Relaxed structures from a DFT study of the aqueous cleavage of the Si-N bond of Si(NH2)3-NH2 (a cluster model of silicon nitride) by NH2O⁻; 3 further explicit waters

They can include metastable forms and fragments. Learned potentials proposed many of the starting structures.

The reactants' complex (16 H, 5 N, 4 O and 1 Si atoms, charge -1, singlet), relaxed in B3LYP-D4 in a continuum of water:
26
pbc="F F F"
N -1.319 -2.572 1.597
Si -0.859 -1.493 0.338
N 0.357 -2.326 -0.582
N -1.975 -0.972 -0.888
N -0.437 -0.045 1.146
O 0.613 2.331 -0.402
N 1.978 1.986 -0.154
O -0.432 0.993 -2.392
O -0.335 3.629 1.598
O 2.641 -0.564 -0.982
H -0.146 0.777 0.603
H -1.484 -3.555 1.39
H 0.807 -3.141 -0.167
H 0.179 -2.502 -1.57
H -2.314 -1.674 -1.546
H -2.762 -0.401 -0.582
H 1.848 -1.125 -0.813
H 0.091 -0.106 2.014
H -1.936 -2.255 2.342
H 2.133 2.058 0.859
H -0.974 0.305 -1.94
H 0 1.503 -1.63
H 0.037 3.107 0.795
H -0.659 2.949 2.206
H 2.563 2.729 -0.555
H 2.385 0.363 -0.685

The products' complex (16 H, 5 N, 4 O and 1 Si atoms, charge -1, singlet), relaxed in B3LYP-D4 in a continuum of water:
26
pbc="F F F"
N 1.449 -1.881 0.565
Si 0.379 -0.769 -0.274
N 0.38 -0.813 -2.023
N -0.924 -2.535 -0.451
N -1.289 2.491 -1.059
O 1.587 0.553 -0.325
N 1.714 1.32 0.872
O -0.795 -0.036 0.564
O 1.062 3.786 -0.25
O -1.676 -1.185 2.666
H 1.066 -2.642 1.12
H 2.243 -1.474 1.054
H -0.368 -1.272 -2.533
H -1.177 1.61 -0.532
H -1.794 -2.284 -0.925
H -0.523 -3.331 -0.955
H -0.904 -1.577 3.097
H -1.301 -0.734 1.813
H 2.459 0.889 1.431
H 0.841 1.164 1.395
H -2.202 2.881 -0.815
H 1.45 3.001 0.221
H -1.335 2.244 -2.05
H 0.196 3.419 -0.584
H 0.651 0.043 -2.5
H -1.192 -2.869 0.478

An intermediate (16 H, 5 N, 4 O and 1 Si atoms, charge -1, singlet), relaxed in B3LYP-D4 in a continuum of water:
26
pbc="F F F"
N 0.979 0.916 -0.499
Si 0.562 -0.517 0.471
N 1.75 -1.166 1.59
N -0.26 0.572 1.759
N -0.993 -1.349 0.178
O 1.209 -1.595 -0.876
N 2.529 -1.313 -1.357
O -2.879 0.263 -1.042
O -0.759 1.304 -2.615
O -2.151 2.207 0.833
H -0.119 1.178 -1.848
H 1.844 0.767 -1.022
H 1.671 -1.021 2.592
H 2.281 -2.007 1.378
H -1.399 1.578 1.184
H 0.418 1.176 2.231
H -1.554 -1.495 1.017
H -0.909 -2.246 -0.299
H 1.05 1.796 0.009
H 2.53 -1.632 -2.33
H -2.786 1.026 -0.426
H -2.195 -0.376 -0.669
H -1.597 0.962 -2.238
H -0.696 0.032 2.511
H 3.161 -1.958 -0.871
H -1.688 2.899 0.337

An intermediate (16 H, 5 N, 4 O and 1 Si atoms, charge -1, singlet), relaxed in B3LYP-D4 in a continuum of water:
26
pbc="F F F"
N -0.917 -1.262 -0.28
Si 0.356 -0.26 -0.922
N 0.206 1.502 -0.861
N 1.876 -0.996 -1.374
N 1.073 -0.165 0.989
O -0.381 -0.418 -2.53
N 0.305 0.227 -3.61
O -1.952 2.083 0.898
O -1.216 -1.929 3.245
O -0.942 0.611 2.857
H 0.369 0.185 1.682
H -1.18 -1.222 0.7
H 0.11 1.945 -1.773
H 0.915 2.016 -0.34
H 2.714 -0.838 -0.821
H 2.117 -0.986 -2.363
H 1.362 -1.092 1.311
H 1.899 0.434 1.069
H -1.736 -1.425 -0.859
H -0.403 0.807 -4.071
H -0.6 1.08 3.631
H -1.258 1.911 0.209
H -1.093 -0.92 3.111
H -0.529 -2.337 2.7
H 0.51 -0.515 -4.286
H -1.606 1.563 1.688

A reactant or product on its own (8 H, 4 N, 1 O and 1 Si atoms, singlet), relaxed in B3LYP-D4 in a continuum of water:
14
pbc="F F F"
N 1.173 1.603 1.049
O 0.946 1.024 -0.253
Si -0.186 -0.225 -0.256
N -1.724 0.443 0.054
N 0.067 -1.422 0.939
N 0.037 -0.819 -1.847
H 0.975 2.6 0.923
H 2.187 1.543 1.18
H -2.063 1.251 -0.462
H -2.49 -0.137 0.386
H 0.754 -2.155 0.776
H 0.025 -1.183 1.928
H 0.966 -1.092 -2.166
H -0.669 -1.431 -2.25
